Relaxed structures from a DFT study of these cases:
- a Si dangling bond (backed by two Si and one O) with added H near the interface of HfO2/nitrided SiO2 on Si(001)
- a Si dangling bond (backed by two Si and one O) near the interface of HfO2/nitrided SiO2 on Si(001)

They can include metastable forms and reference structures, such as a clean host or a free molecule. Learned potentials proposed many of the starting structures, and made any amorphous part.

A periodic cell (H5Hf33N8O122Si124, net moment 1 μB), relaxed in r2SCAN:
292
Lattice="10.8885 0 0 0 10.8885 0 0.129 1.8907 38.3862" pbc="T T T"
O 2.239 8.225 0.042
Si 1.674 2.226 0.243
Si 6.52 1.25 0.281
Si 9.962 4.971 0.336
Si 7.014 7.471 0.297
Si 9.152 9.765 0.316
Si 4.72 10.543 0.388
Si 3.85 4.437 0.497
Si 1.216 7.153 0.806
Si 2.812 0.535 1.471
Si 5.539 3.135 1.491
Si 0.063 3.261 1.63
Si 8.218 5.946 1.598
Si 5.487 8.686 1.637
Si 8.121 0.412 1.764
Si 10.756 8.736 1.756
Si 2.726 5.853 1.975
Si 4.121 1.842 2.947
Si 6.856 4.537 2.909
Si 1.411 10.099 2.915
Si 9.56 1.866 2.961
Si 4.144 7.346 3.06
Si 9.428 7.321 3.086
Si 6.804 9.944 3.141
Si 1.326 4.494 3.211
Si 0.066 0.531 4.338
Si 8.194 3.222 4.34
Si 5.532 5.939 4.339
Si 2.736 8.723 4.346
Si 5.427 0.489 4.38
Si 2.776 3.13 4.41
Si 10.824 5.949 4.41
Si 8.152 8.641 4.505
Si 6.823 1.862 5.711
Si 4.157 4.533 5.658
Si 1.327 7.353 5.663
Si 9.583 10.05 5.727
Si 1.393 1.831 5.794
Si 9.509 4.571 5.78
Si 6.822 7.263 5.828
Si 4.075 10.045 5.775
Si 2.466 5.665 6.753
Si 8.202 0.518 7.068
Si 5.488 3.228 7.098
Si 10.89 3.201 7.125
Si 0.028 8.685 7.103
Si 5.493 8.716 7.124
Si 2.744 0.492 7.167
Si 8.197 5.933 7.174
H 3.45 6.553 7.791
Si 9.518 1.85 8.478
Si 4.122 1.891 8.489
Si 1.359 4.559 8.475
Si 6.814 4.585 8.492
Si 9.598 7.309 8.501
Si 1.371 10.015 8.488
Si 6.873 10.071 8.475
Si 4.311 7.502 8.718
Si 5.501 0.549 9.849
Si 10.902 0.505 9.826
Si 8.194 3.255 9.835
Si 8.217 8.671 9.834
Si 2.776 3.279 9.853
Si 5.527 5.93 9.928
Si 0.104 5.971 9.88
Si 2.701 8.684 9.887
Si 4.087 10.048 11.139
Si 1.362 1.914 11.155
Si 6.821 1.974 11.232
Si 9.6 4.588 11.187
Si 6.909 7.284 11.23
Si 9.592 10.003 11.203
Si 4.092 4.643 11.296
Si 1.479 7.275 11.331
Si 5.385 8.593 12.443
Si 2.729 11.434 12.447
Si 8.222 11.445 12.448
Si 0.045 3.256 12.593
Si 8.313 5.945 12.595
Si 0.081 8.65 12.61
Si 5.467 3.344 12.677
Si 2.844 5.966 12.825
Si 6.722 10.093 13.558
Si 3.994 1.913 13.848
Si 9.554 1.82 13.894
Si 1.454 10.063 13.87
Si 9.663 7.295 14.026
Si 1.368 4.583 14.108
Si 6.897 4.719 14.059
Si 4.321 7.337 14.2
Si 7.839 8.518 14.75
Si 5.208 11.183 14.952
Si 8.384 3.349 15.224
Si 3.039 9.014 15.241
Si 0.22 11.528 15.213
Si 2.419 2.861 15.322
Si 6.506 6.722 15.365
Si 10.607 5.617 15.507
O 9.522 4.425 15.611
O 4.166 10.134 15.647
O 1.283 1.749 15.802
O 6.004 1.019 16.136
H 7.981 9.167 16.06
O 10.374 10.71 16.425
H 3.09 3.361 16.542
O 2.285 8.585 16.627
O 7.871 2.745 16.653
O 7.284 6.727 16.906
O 10.803 5.885 17.119
Si 7.023 1.507 17.254
O 8.007 11.164 17.597
Si 9.422 10.381 17.681
O 2.302 6.276 17.83
O 4.474 7.822 17.828
O 9.261 8.745 17.825
Si 2.842 7.791 17.938
Si 7.99 7.73 18.03
Si 0.887 5.698 18.408
O 6.069 2.011 18.455
O 6.829 8.758 18.483
O 1.415 4.169 18.794
O 4.219 3.953 18.872
O 10.119 11.018 19.004
Si 5.432 8.235 19.073
Si 5.649 3.303 19.307
O 8.304 6.734 19.32
N 2.411 8.34 19.455
N 6.901 4.344 19.586
Si 2.801 4.223 19.664
O 0.277 6.411 19.742
O 2.729 11.082 19.844
O 5.73 6.893 19.948
O 4.834 9.431 19.965
Si 7.029 5.931 20.078
Si 3.231 9.587 20.233
O 8.402 1.919 20.296
Si 9.593 11.763 20.328
O 2.795 5.527 20.588
O 2.851 2.893 20.686
O 0.089 1.699 20.905
O 5.49 2.695 20.923
O 9.794 4.239 21.099
Hf 1.812 7.294 21.207
Hf 7.746 3.54 21.447
O 9.395 10.609 21.43
Hf 9.754 6.346 21.5
O 10.781 8.276 21.594
Hf 1.94 11.544 21.582
Si 4.09 2.768 21.746
N 7.587 5.703 21.682
Si 10.61 3.043 21.874
N 2.697 9.447 21.867
O 8.338 8.221 21.964
Si 9.588 9.212 22.179
O 0.65 5.901 22.318
O 3.611 1.402 22.496
O 1.081 3.335 22.629
O 9.335 2.512 22.732
O 4.087 3.985 22.812
O 2.998 6.758 22.87
O 5.487 8.175 23.043
Hf 7.125 7.15 23.254
O 7.009 3.409 23.391
Hf 2.159 4.955 23.417
O 1.362 11.315 23.501
O 9.23 6.354 23.661
Hf 3.657 8.543 23.674
O 9.703 9.594 23.756
O 1.455 8.375 24.307
Hf 8.365 2.308 24.543
Hf 3.074 1.278 24.589
O 4.944 2.119 24.628
Hf 5.356 4.134 24.557
O 6.389 5.888 24.763
O 7.106 11.576 24.755
Hf 0.566 9.999 24.946
O 1.09 5.65 24.986
O 3.598 10.281 25.034
O 2.053 3.024 25.05
O 3.615 4.931 25.144
O 7.508 8.299 25.061
O 9.821 11.839 25.074
O 9.914 3.664 25.177
Hf 9.945 5.652 25.344
Hf 8.314 10.102 25.345
O 3.75 7.656 25.512
Hf 0.333 2.297 25.964
Hf 1.949 7.239 26.004
O 1.499 11.506 26.008
O 9.95 9.491 26.295
O 7.717 2.59 26.436
Hf 5.779 1.419 26.475
Hf 6.923 6.862 26.544
O 5.335 3.601 26.62
O 8.495 5.735 26.637
O 3.658 1.62 26.701
Hf 3.22 3.793 26.844
O 1.433 9.076 26.755
O 10.873 6.703 27.044
Hf 3.066 10.4 27.195
O 5.588 8.196 27.331
O 7.7 10.896 27.272
O 10.228 1.808 27.625
O 1.399 3.245 27.59
O 2.622 5.939 27.637
O 5.097 10.639 27.558
O 5.85 5.77 27.921
O 8.1 8.214 28.003
Hf 10.088 8.494 27.993
Hf 8.291 1.82 28.265
O 6.213 1.958 28.424
Hf 6.571 9.556 28.535
Hf 4.392 7.178 28.613
O 3.086 8.794 28.63
O 1.923 11.235 28.663
O 3.877 3.817 28.841
Hf 5.931 3.921 28.807
Hf 0.897 5.739 28.861
Hf 0.724 1.975 29.194
O 7.921 3.607 29.326
O 10.312 10.031 29.26
O 0.559 7.677 29.357
O 10.699 4.089 29.515
O 5.609 8.318 29.836
Hf 1.527 9.599 29.928
O 9.525 1.706 29.978
O 4.632 6.053 30.321
O 7.365 10.488 30.271
O 2.052 5.673 30.365
O 1.984 2.879 30.598
Hf 3.416 4.377 30.798
O 5.517 3.585 30.889
Hf 9.295 3.697 30.894
O 0.845 11.609 30.934
O 8.799 5.593 31.116
O 3.018 9.799 31.155
Hf 9.721 10.919 31.207
O 0.176 9.281 31.641
Hf 5.461 7.467 31.724
Si 6.693 10.664 31.848
N 5.543 11.955 32.058
Si 6.035 2.666 32.151
O 7.72 2.77 32.302
O 0.137 4.116 32.332
Hf 1.179 2.265 32.393
N 5.708 9.381 32.38
Si 8.457 6.393 32.485
O 9.102 7.901 32.504
N 10.112 1.722 32.597
O 6.88 6.485 32.63
O 0.537 6.68 32.589
Hf 3.991 10.468 32.644
Si 10.699 8.135 32.709
N 8.161 10.976 32.654
O 3.071 3.857 32.812
O 3.976 6.945 32.883
Si 8.581 12.481 33.285
Si 10.873 5.359 33.359
O 5.564 3.442 33.499
O 2.593 12.045 33.485
O 9.276 5.584 33.651
O 2.902 9.482 33.985
Si 4.128 3.875 34.074
O 0.292 8.649 34.159
Si 3.946 6.798 34.484
O 1.034 2.523 34.839
O 0.705 5.055 34.78
Si 1.794 8.63 34.771
O 8.269 1.884 34.867
O 4.227 5.258 34.865
Si 2.485 1.75 35.011
O 2.459 7.171 35.011
O 3.666 2.809 35.21
O 5.117 7.69 35.199
Si 0.429 3.789 35.749
O 9.73 3.707 35.959
O 1.57 9.276 36.223
Si 8.673 2.526 36.316
O 2.496 11.673 36.263
O 4.22 9.7 36.611
Si 5.119 8.349 36.673
Si 2.709 10.194 36.87
O 7.386 3.103 37.143
O 1.204 3.725 37.146
O 6.566 8.754 37.263
O 9.553 12.402 37.255
H 9.597 6.341 37.421
H 4.651 12.059 37.358
O 4.459 7.261 37.651
O 8.241 10.484 38.241
O 2.91 5.259 38.262
O 0.367 7.99 38.378

A periodic cell (H5Hf33N8O122Si124, charge -1), relaxed in r2SCAN:
292
Lattice="10.8885 0 0 0 10.8885 0 0.129 1.8907 38.3862" pbc="T T T"
O 2.214 8.24 0.047
Si 6.521 1.24 0.298
Si 1.675 2.221 0.264
Si 7.021 7.471 0.331
Si 9.152 9.758 0.34
Si 9.962 4.981 0.353
Si 4.717 10.546 0.421
Si 3.849 4.433 0.499
Si 1.202 7.153 0.82
Si 2.816 0.552 1.52
Si 5.546 3.139 1.493
Si 0.056 3.258 1.639
Si 8.246 5.961 1.64
Si 5.49 8.688 1.657
Si 8.113 0.397 1.785
Si 10.749 8.729 1.793
Si 2.727 5.859 1.971
Si 6.866 4.532 2.905
Si 1.409 10.096 2.947
Si 4.124 1.886 2.983
Si 9.559 1.855 2.972
Si 4.146 7.343 3.062
Si 1.332 4.494 3.208
Si 9.433 7.336 3.163
Si 6.82 9.913 3.184
Si 5.519 5.904 4.303
Si 0.045 0.514 4.363
Si 5.437 0.497 4.38
Si 8.204 3.222 4.351
Si 10.869 5.955 4.444
Si 2.742 8.717 4.372
Si 2.777 3.168 4.461
Si 8.056 8.542 4.615
Si 6.83 1.857 5.716
Si 4.148 4.597 5.723
Si 1.388 7.333 5.741
Si 9.541 10.009 5.716
Si 1.384 1.825 5.8
Si 9.55 4.562 5.785
Si 4.074 10.079 5.776
Si 6.636 7.09 6.015
H 5.667 6.144 6.981
Si 8.21 0.512 7.074
Si 0.042 3.221 7.133
Si 5.496 3.229 7.087
Si 2.777 5.968 7.071
Si 0.026 8.689 7.098
Si 2.734 0.5 7.171
Si 8.267 5.9 7.198
Si 5.422 8.75 7.156
Si 4.129 1.891 8.484
Si 9.535 1.858 8.472
Si 1.42 4.619 8.46
Si 6.824 4.582 8.477
Si 4.117 7.306 8.468
Si 9.622 7.305 8.508
Si 1.367 10.01 8.493
Si 6.85 10.078 8.479
Si 10.895 0.496 9.821
Si 8.186 3.237 9.827
Si 2.771 3.272 9.847
Si 5.463 5.93 9.835
Si 2.707 8.613 9.817
Si 8.199 8.659 9.817
Si 5.494 0.544 9.859
Si 0.108 5.959 9.889
Si 1.357 1.901 11.144
Si 4.067 10.001 11.093
Si 6.821 1.96 11.236
Si 9.591 4.568 11.174
Si 6.856 7.262 11.175
Si 9.575 9.99 11.189
Si 4.1 4.636 11.276
Si 1.477 7.274 11.322
Si 5.373 8.579 12.425
Si 2.72 11.393 12.413
Si 8.212 11.426 12.448
Si 8.276 5.93 12.549
Si 10.927 3.243 12.583
Si 0.064 8.634 12.594
Si 5.46 3.332 12.665
Si 2.839 5.95 12.806
Si 6.712 10.071 13.555
Si 3.988 1.88 13.816
Si 9.547 1.808 13.886
Si 1.436 10.046 13.855
Si 6.886 4.71 14.045
Si 9.638 7.269 13.991
Si 1.367 4.566 14.094
Si 4.308 7.318 14.184
Si 7.828 8.493 14.743
Si 5.192 11.158 14.943
Si 8.377 3.343 15.205
Si 3.022 8.992 15.22
Si 0.216 11.519 15.2
Si 2.42 2.837 15.294
Si 6.49 6.707 15.36
Si 10.597 5.599 15.482
O 9.513 4.409 15.637
O 4.142 10.115 15.639
O 1.282 1.733 15.799
H 7.99 9.139 16.056
O 5.964 0.977 16.16
O 10.373 10.707 16.427
H 3.102 3.33 16.515
O 7.836 2.734 16.628
O 2.276 8.562 16.62
O 7.269 6.719 16.921
O 10.813 5.889 17.101
Si 7.004 1.495 17.238
O 8.002 11.167 17.602
Si 9.416 10.381 17.673
O 4.473 7.822 17.835
O 9.26 8.745 17.838
O 2.314 6.263 17.855
Si 2.841 7.786 17.93
Si 7.986 7.729 18.021
Si 0.881 5.694 18.392
O 6.068 2.011 18.456
O 6.832 8.76 18.496
O 1.404 4.166 18.802
O 4.215 3.959 18.883
O 10.113 11.016 19.004
Si 5.432 8.237 19.074
Si 5.646 3.303 19.3
O 8.304 6.738 19.327
N 2.409 8.339 19.452
N 6.895 4.346 19.591
Si 2.791 4.221 19.666
O 0.273 6.41 19.734
O 2.726 11.083 19.841
O 5.725 6.896 19.957
O 4.831 9.432 19.969
Si 7.026 5.936 20.076
Si 3.228 9.587 20.228
O 8.4 1.922 20.305
Si 9.59 11.764 20.323
O 2.781 5.511 20.614
O 2.847 2.884 20.685
O 0.086 1.703 20.903
O 5.491 2.694 20.923
O 9.789 4.241 21.094
Hf 1.806 7.299 21.195
Hf 7.74 3.543 21.442
O 9.395 10.618 21.437
Hf 9.749 6.35 21.474
O 10.776 8.282 21.585
Hf 1.939 11.55 21.575
Si 4.09 2.767 21.742
N 7.587 5.707 21.681
Si 10.607 3.047 21.869
N 2.692 9.452 21.864
O 8.334 8.23 21.964
Si 9.587 9.217 22.177
O 0.639 5.91 22.313
O 3.612 1.402 22.496
O 1.078 3.343 22.624
O 9.338 2.519 22.736
O 4.086 3.985 22.808
O 2.995 6.768 22.863
O 5.489 8.178 23.045
Hf 7.129 7.151 23.249
O 7.008 3.412 23.392
Hf 2.158 4.966 23.396
O 1.362 11.32 23.499
O 9.223 6.361 23.661
Hf 3.656 8.549 23.665
O 9.705 9.595 23.756
O 1.454 8.378 24.304
Hf 8.367 2.313 24.543
Hf 3.073 1.282 24.587
O 4.944 2.121 24.628
Hf 5.354 4.136 24.553
O 6.388 5.891 24.763
O 7.108 11.58 24.755
Hf 0.568 10.003 24.943
O 1.092 5.655 24.974
O 3.597 10.285 25.032
O 2.053 3.024 25.054
O 3.613 4.934 25.139
O 7.508 8.304 25.063
O 9.822 11.843 25.075
O 9.916 3.667 25.179
Hf 9.948 5.656 25.337
Hf 8.316 10.105 25.345
O 3.752 7.66 25.504
Hf 0.334 2.3 25.966
Hf 1.952 7.239 25.997
O 1.499 11.508 26.009
O 9.953 9.493 26.294
O 7.721 2.591 26.439
Hf 5.781 1.423 26.473
Hf 6.925 6.864 26.541
O 5.337 3.605 26.616
O 8.498 5.74 26.633
O 3.66 1.623 26.701
Hf 3.222 3.797 26.842
O 1.437 9.076 26.752
O 10.877 6.704 27.04
Hf 3.068 10.403 27.193
O 5.589 8.196 27.329
O 7.703 10.898 27.271
O 10.231 1.813 27.629
O 1.401 3.252 27.592
O 2.626 5.94 27.631
O 5.1 10.64 27.553
O 5.856 5.771 27.922
O 8.104 8.217 28.003
Hf 10.093 8.495 27.992
Hf 8.293 1.82 28.27
O 6.214 1.96 28.423
Hf 6.574 9.558 28.533
Hf 4.396 7.18 28.615
O 3.09 8.795 28.628
O 1.925 11.238 28.661
O 3.883 3.82 28.84
Hf 5.937 3.923 28.809
Hf 0.9 5.735 28.858
Hf 0.729 1.981 29.2
O 7.926 3.603 29.331
O 10.316 10.03 29.26
O 0.563 7.675 29.353
O 10.706 4.085 29.522
O 5.612 8.322 29.834
Hf 1.534 9.603 29.929
O 9.531 1.705 29.979
O 4.638 6.057 30.323
O 7.364 10.497 30.264
O 2.059 5.675 30.358
O 1.993 2.882 30.604
Hf 3.423 4.381 30.801
O 5.524 3.589 30.888
Hf 9.304 3.69 30.909
O 0.851 11.612 30.935
O 8.805 5.587 31.117
O 3.03 9.816 31.144
Hf 9.732 10.921 31.21
O 0.19 9.28 31.639
Hf 5.469 7.473 31.728
Si 6.699 10.672 31.845
N 5.551 11.962 32.059
Si 6.043 2.673 32.154
O 7.728 2.774 32.305
O 0.143 4.119 32.339
Hf 1.186 2.272 32.404
N 5.716 9.388 32.375
Si 8.468 6.395 32.482
O 9.114 7.902 32.49
N 10.117 1.729 32.593
O 6.891 6.49 32.625
O 0.546 6.678 32.592
Hf 3.996 10.474 32.646
N 8.169 10.98 32.648
Si 10.711 8.134 32.709
O 3.081 3.871 32.812
O 3.989 6.953 32.888
Si 8.589 12.481 33.295
Si 10.881 5.36 33.372
O 5.572 3.455 33.496
O 2.608 12.053 33.483
O 9.282 5.589 33.652
O 2.9 9.481 33.964
Si 4.138 3.888 34.079
O 0.296 8.651 34.157
Si 3.96 6.814 34.494
O 1.047 2.53 34.827
O 0.708 5.054 34.791
Si 1.799 8.636 34.773
O 8.28 1.873 34.872
O 4.242 5.271 34.865
Si 2.497 1.756 35.014
O 2.465 7.177 35.004
O 3.677 2.818 35.206
O 5.127 7.713 35.2
Si 0.435 3.784 35.764
O 9.736 3.692 35.954
O 1.575 9.29 36.214
Si 8.679 2.513 36.336
O 2.506 11.673 36.255
O 4.218 9.697 36.621
Si 5.122 8.347 36.694
Si 2.71 10.2 36.887
O 7.387 3.089 37.145
O 1.217 3.708 37.151
O 6.564 8.74 37.296
O 9.563 12.393 37.267
H 9.584 6.351 37.44
H 4.614 12.075 37.392
O 4.44 7.237 37.624
O 8.242 10.482 38.242
O 2.906 5.253 38.264
O 0.366 7.995 38.365

A periodic cell (H5Hf33N8O122Si124, charge -1), relaxed in r2SCAN:
292
Lattice="10.8885 0 0 0 10.8885 0 0.129 1.8907 38.3862" pbc="T T T"
O 0.276 6.106 0
O 2.284 8.218 0.043
Si 6.528 1.26 0.294
Si 1.688 2.241 0.265
Si 7.03 7.476 0.331
Si 9.159 9.768 0.323
Si 9.989 4.99 0.36
Si 4.725 10.557 0.427
Si 3.852 4.461 0.504
Si 1.246 7.164 0.824
Si 2.826 0.573 1.519
Si 5.56 3.168 1.48
Si 8.257 5.962 1.637
Si 0.075 3.27 1.652
Si 5.492 8.686 1.657
Si 10.782 8.758 1.748
Si 8.133 0.419 1.771
Si 2.753 5.874 2.007
Si 6.871 4.543 2.924
Si 1.413 10.113 2.935
Si 4.138 1.914 2.971
Si 9.569 1.873 2.976
Si 9.492 7.342 3.113
Si 4.165 7.364 3.11
Si 1.344 4.511 3.228
Si 6.811 9.953 3.156
Si 0.07 0.544 4.354
Si 5.437 0.532 4.381
Si 8.208 3.226 4.353
Si 5.556 5.94 4.366
Si 2.74 8.741 4.372
Si 2.797 3.185 4.468
Si 10.877 5.969 4.466
Si 8.187 8.652 4.512
Si 6.845 1.86 5.726
Si 4.16 4.608 5.75
Si 9.588 10.063 5.747
Si 1.398 1.85 5.806
Si 9.536 4.568 5.792
Si 6.899 7.232 5.817
Si 1.41 7.342 5.754
Si 4.054 10.12 5.751
H 4.324 7.547 5.891
Si 5.246 8.463 6.916
Si 8.161 0.469 7.105
Si 5.491 3.216 7.102
Si 10.906 3.21 7.14
Si 2.768 5.952 7.103
Si 0.027 8.677 7.108
Si 2.736 0.515 7.18
Si 8.231 5.914 7.192
Si 6.745 9.943 8.39
Si 9.51 1.831 8.465
Si 4.127 1.884 8.506
Si 1.405 4.594 8.467
Si 6.816 4.57 8.498
Si 4.081 7.256 8.543
Si 9.6 7.307 8.519
Si 1.37 10.006 8.494
Si 5.509 0.496 9.817
Si 10.884 0.484 9.825
Si 8.186 3.225 9.832
Si 2.705 8.618 9.843
Si 8.169 8.669 9.799
Si 2.76 3.256 9.859
Si 0.095 5.948 9.884
Si 5.459 5.909 9.881
Si 4.075 10.004 11.1
Si 1.349 1.885 11.152
Si 6.801 1.934 11.215
Si 9.584 4.563 11.18
Si 6.865 7.262 11.181
Si 9.56 9.971 11.184
Si 4.086 4.609 11.296
Si 1.464 7.263 11.324
Si 5.37 8.569 12.428
Si 2.716 11.384 12.422
Si 8.204 11.418 12.438
Si 10.919 3.232 12.586
Si 8.271 5.923 12.559
Si 0.054 8.626 12.597
Si 5.456 3.305 12.671
Si 2.83 5.941 12.811
Si 6.706 10.066 13.556
Si 3.98 1.867 13.83
Si 9.536 1.797 13.883
Si 1.43 10.034 13.859
Si 6.877 4.697 14.046
Si 9.633 7.261 14.001
Si 1.357 4.558 14.098
Si 4.301 7.31 14.185
Si 7.821 8.488 14.746
Si 5.183 11.143 14.951
Si 8.37 3.333 15.206
Si 3.014 8.98 15.224
Si 0.206 11.51 15.198
Si 2.409 2.83 15.3
Si 6.483 6.697 15.36
Si 10.589 5.589 15.488
O 9.507 4.396 15.642
O 4.138 10.097 15.649
O 1.269 1.726 15.8
H 7.977 9.129 16.062
O 5.957 0.959 16.169
O 10.362 10.7 16.426
H 3.086 3.326 16.521
O 7.827 2.723 16.628
O 2.267 8.547 16.623
O 7.265 6.71 16.921
O 10.807 5.877 17.108
Si 6.997 1.486 17.243
O 7.997 11.161 17.611
Si 9.411 10.374 17.675
O 4.467 7.811 17.836
O 9.255 8.739 17.84
O 2.309 6.251 17.863
Si 2.835 7.774 17.933
Si 7.981 7.723 18.019
Si 0.875 5.684 18.398
O 6.062 2.008 18.458
O 6.825 8.753 18.492
O 1.397 4.157 18.812
O 4.209 3.957 18.888
O 10.112 11.01 19.005
Si 5.426 8.231 19.073
Si 5.642 3.3 19.302
O 8.3 6.734 19.327
N 2.405 8.331 19.454
N 6.891 4.344 19.591
Si 2.785 4.214 19.672
O 0.268 6.404 19.738
O 2.719 11.078 19.839
O 5.721 6.893 19.96
O 4.826 9.428 19.965
Si 7.022 5.933 20.076
Si 3.223 9.582 20.227
O 8.399 1.92 20.303
Si 9.588 11.761 20.322
O 2.773 5.501 20.625
O 2.846 2.874 20.688
O 0.084 1.7 20.902
O 5.491 2.691 20.925
O 9.787 4.239 21.093
Hf 1.802 7.297 21.199
Hf 7.738 3.54 21.441
O 9.391 10.617 21.437
Hf 9.746 6.348 21.474
O 10.773 8.28 21.585
Hf 1.939 11.55 21.573
Si 4.09 2.762 21.745
N 7.584 5.705 21.682
Si 10.605 3.044 21.867
N 2.691 9.45 21.864
O 8.332 8.228 21.963
Si 9.584 9.216 22.176
O 0.634 5.91 22.318
O 3.615 1.396 22.497
O 1.075 3.341 22.622
O 9.335 2.516 22.735
O 4.084 3.981 22.809
O 2.993 6.767 22.865
O 5.488 8.178 23.045
Hf 7.128 7.149 23.249
O 7.007 3.411 23.392
Hf 2.156 4.964 23.395
O 1.362 11.32 23.498
O 9.219 6.361 23.663
Hf 3.655 8.549 23.664
O 9.703 9.594 23.755
O 1.452 8.378 24.304
Hf 8.366 2.314 24.542
Hf 3.072 1.281 24.587
O 4.943 2.121 24.628
Hf 5.353 4.136 24.552
O 6.387 5.891 24.764
O 7.106 11.58 24.755
Hf 0.567 10.003 24.941
O 1.091 5.653 24.975
O 3.596 10.284 25.032
O 2.052 3.023 25.051
O 3.612 4.933 25.139
O 7.506 8.304 25.062
O 9.821 11.843 25.074
O 9.915 3.667 25.177
Hf 9.947 5.657 25.336
Hf 8.316 10.105 25.344
O 3.751 7.661 25.505
Hf 0.333 2.3 25.964
Hf 1.951 7.239 25.996
O 1.499 11.508 26.008
O 9.952 9.496 26.294
O 7.72 2.592 26.438
Hf 5.781 1.423 26.473
Hf 6.925 6.865 26.541
O 5.337 3.605 26.616
O 8.498 5.74 26.634
O 3.66 1.624 26.701
Hf 3.222 3.797 26.841
O 1.436 9.076 26.752
O 10.876 6.706 27.041
Hf 3.067 10.403 27.192
O 5.591 8.198 27.33
O 7.703 10.899 27.271
O 10.231 1.813 27.627
O 1.402 3.251 27.59
O 2.625 5.942 27.632
O 5.1 10.642 27.553
O 5.855 5.773 27.923
O 8.105 8.219 28.004
Hf 10.094 8.498 27.992
Hf 8.294 1.822 28.268
O 6.214 1.961 28.423
Hf 6.574 9.56 28.533
Hf 4.396 7.183 28.615
O 3.089 8.797 28.628
O 1.924 11.24 28.661
O 3.883 3.824 28.839
Hf 5.937 3.924 28.806
Hf 0.9 5.74 28.858
Hf 0.729 1.983 29.199
O 7.927 3.606 29.329
O 10.316 10.032 29.263
O 0.564 7.679 29.355
O 10.707 4.087 29.519
O 5.612 8.325 29.834
Hf 1.535 9.606 29.93
O 9.532 1.708 29.978
O 4.636 6.063 30.324
O 7.365 10.499 30.265
O 2.058 5.677 30.359
O 1.994 2.885 30.602
Hf 3.424 4.384 30.8
O 5.524 3.593 30.885
Hf 9.306 3.695 30.905
O 0.852 11.616 30.935
O 8.812 5.594 31.112
O 3.034 9.823 31.141
Hf 9.733 10.925 31.21
O 0.194 9.287 31.645
Hf 5.469 7.478 31.729
Si 6.7 10.676 31.846
N 5.552 11.968 32.059
Si 6.044 2.678 32.151
O 7.728 2.78 32.299
O 0.147 4.125 32.337
Hf 1.188 2.277 32.403
N 5.717 9.393 32.377
Si 8.472 6.4 32.478
O 9.117 7.908 32.492
N 10.118 1.737 32.59
O 6.895 6.495 32.619
O 0.549 6.685 32.591
Hf 3.996 10.48 32.646
N 8.17 10.987 32.649
Si 10.714 8.14 32.714
O 3.083 3.87 32.812
O 3.994 6.951 32.892
Si 8.589 12.49 33.291
Si 10.885 5.366 33.369
O 5.575 3.462 33.492
O 2.603 12.054 33.487
O 9.285 5.594 33.648
O 2.897 9.479 33.956
Si 4.141 3.888 34.077
O 0.297 8.651 34.166
Si 3.965 6.812 34.499
O 1.05 2.541 34.833
O 0.712 5.064 34.788
Si 1.803 8.638 34.776
O 8.278 1.892 34.865
O 4.24 5.268 34.87
Si 2.496 1.762 35.017
O 2.471 7.181 35.01
O 3.685 2.815 35.204
O 5.138 7.701 35.206
Si 0.44 3.798 35.767
O 9.739 3.707 35.955
O 1.592 9.298 36.216
Si 8.679 2.529 36.327
O 2.502 11.685 36.264
O 4.246 9.727 36.572
Si 5.128 8.365 36.687
Si 2.737 10.208 36.876
O 7.39 3.104 37.141
O 1.221 3.73 37.154
O 6.571 8.741 37.298
O 9.562 12.401 37.251
H 9.622 6.364 37.442
H 4.625 12.092 37.395
O 4.41 7.294 37.636
O 8.24 10.494 38.237
O 2.909 5.284 38.265
